Relaxed crystal structures

ErPd2Sn (Fm-3m), relaxed in PBE:
{"group": "Fm-3m", "cell": {"a": 6.759}, "sites": [["Er", "4a", 0, 0, 0], ["Pd", "8c", 0.25, 0.25, 0.25], ["Sn", "4b", 0.5, 0.5, 0.5]]}

ErPdSn (P-62m), relaxed in PBE:
{"group": "P-62m", "cell": {"a": 7.561, "c": 3.934}, "sites": [["Er", "3g", 0.5954, 0, 0.5], ["Sn", "3f", 0.2609, 0, 0], ["Pd", "2c", "1/3", "2/3", 0], ["Pd", "1b", 0, 0, 0.5]]}

ErPdGa (Pnma), relaxed in PBE:
{"group": "Pnma", "cell": {"a": 6.837, "b": 4.462, "c": 7.659}, "sites": [["Er", "4c", 0.0149, 0.25, 0.7013], ["Pd", "4c", 0.278, 0.25, 0.4053], ["Ga", "4c", 0.1798, 0.25, 0.077]]}

ErPdGa2 (Cmcm), relaxed in PBE:
{"group": "Cmcm", "cell": {"a": 4.405, "b": 10.107, "c": 6.622}, "sites": [["Er", "4c", 0, 0.4128, 0.25], ["Pd", "4c", 0, 0.7012, 0.25], ["Ga", "8f", 0, 0.1278, 0.0527]]}

ErPdPb (P-62m), relaxed in PBE:
{"group": "P-62m", "cell": {"a": 7.848, "c": 3.828}, "sites": [["Er", "3g", 0.6018, 0, 0.5], ["Pb", "3f", 0.2691, 0, 0], ["Pd", "2c", "1/3", "2/3", 0], ["Pd", "1b", 0, 0, 0.5]]}

ErPdZn (P-62m), relaxed in PBE:
{"group": "P-62m", "cell": {"a": 7.295, "c": 3.797}, "sites": [["Er", "3g", 0.5975, 0, 0.5], ["Zn", "3f", 0.2551, 0, 0], ["Pd", "2c", "1/3", "2/3", 0], ["Pd", "1b", 0, 0, 0.5]]}

ErPdGe (P-62m), relaxed in PBE:
{"group": "P-62m", "cell": {"a": 7.221, "c": 3.848}, "sites": [["Er", "3g", 0.5954, 0, 0.5], ["Ge", "3f", 0.2566, 0, 0], ["Pd", "2c", "1/3", "2/3", 0], ["Pd", "1b", 0, 0, 0.5]]}

ErPdSi (Pnma), relaxed in PBE:
{"group": "Pnma", "cell": {"a": 6.935, "b": 4.288, "c": 7.48}, "sites": [["Er", "4c", -0.0012, 0.25, 0.7028], ["Si", "4c", 0.2996, 0.25, 0.4079], ["Pd", "4c", 0.1903, 0.25, 0.0806]]}

ErPdSi (Imm2), relaxed in PBE:
{"group": "Imm2", "cell": {"a": 4.33, "b": 6.905, "c": 7.442}, "sites": [["Er", "2a", 0, 0, 0.54], ["Er", "2b", 0, 0.5, 0.4655], ["Si", "4d", 0, 0.1911, 0.1676], ["Pd", "4d", 0, 0.2834, 0.8358]]}

ErPdAl2 (Cmcm), relaxed in PBE:
{"group": "Cmcm", "cell": {"a": 4.3, "b": 10.13, "c": 6.915}, "sites": [["Er", "4c", 0, 0.4276, 0.25], ["Pd", "4c", 0, 0.71, 0.25], ["Al", "8f", 0, 0.1402, 0.053]]}

ErPdSn2 (Cmcm), relaxed in PBE:
{"group": "Cmcm", "cell": {"a": 4.459, "b": 11.342, "c": 7.222}, "sites": [["Er", "4c", 0, 0.4227, 0.25], ["Pd", "4c", 0, 0.6837, 0.25], ["Sn", "8f", 0, 0.1346, 0.0358]]}

Er2Pd2In (P4/mbm), relaxed in PBE:
{"group": "P4/mbm", "cell": {"a": 7.72, "c": 3.655}, "sites": [["Er", "4h", 0.1724, 0.6724, 0.5], ["Pd", "4g", 0.3716, 0.8716, 0], ["In", "2a", 0, 0, 0]]}
